Relaxed structures from a DFT study of the aqueous cleavage of the Ge-Ge bond of GeH(GeH3)(SiH3)-GeH3 (a cluster model of SiGe) by HF; 3 further explicit waters

They can include metastable forms and fragments. Learned potentials proposed many of the starting structures.

The reactants' complex (1 F, 3 Ge, 17 H, 3 O and 1 Si atoms, singlet), relaxed in B3LYP-D4 in a continuum of water:
25
pbc="F F F"
Si -1.705 -3.08 0.956
Ge -0.681 -1.12 0.05
Ge 0.712 -1.7 -1.864
Ge -2.394 0.481 -0.63
F 1.758 1.656 2.611
O 2.947 0.688 0.264
O 0.022 2.75 1.336
O 1.038 2.169 -1.065
H -0.684 -4.067 1.398
H -2.558 -3.723 -0.078
H -2.564 -2.745 2.124
H 0.201 -0.471 1.139
H -0.088 -2.583 -2.846
H 1.97 -2.483 -1.43
H 1.164 -0.435 -2.622
H -2.802 1.385 0.555
H -3.655 -0.252 -1.133
H -1.878 1.386 -1.768
H 2.659 0.959 1.16
H 1.763 1.599 -0.708
H 3.852 1.026 0.181
H -0.842 2.323 1.459
H 0.994 2.113 2.105
H 0.481 1.569 -1.586
H 0.289 2.556 0.391

The products' complex (1 F, 3 Ge, 17 H, 3 O and 1 Si atoms, singlet), relaxed in B3LYP-D4 in a continuum of water:
25
pbc="F F F"
Si -1.116 -0.553 -1.967
Ge -1.921 0.237 0.144
Ge -0.428 0.816 1.983
Ge 2.547 -1.349 0.171
F -2.63 -1.386 0.824
O -1.201 2.435 -0.862
O -0.904 -3.401 1.436
O 1.522 2.603 -1.016
H -2.064 -0.153 -3.039
H -1.014 -2.034 -1.945
H 0.216 0.026 -2.262
H -3.261 0.994 0.114
H -0.997 2.033 2.741
H 0.972 1.171 1.456
H -0.315 -0.375 2.954
H 1.02 -1.518 0.115
H 3.001 -1.284 1.638
H 3.221 -2.543 -0.53
H -0.216 2.533 -0.906
H 2.942 -0.048 -0.55
H -1.505 3.161 -0.296
H -0.039 -3.064 1.156
H -1.525 -2.674 1.217
H 1.873 1.779 -0.637
H 1.822 2.593 -1.938
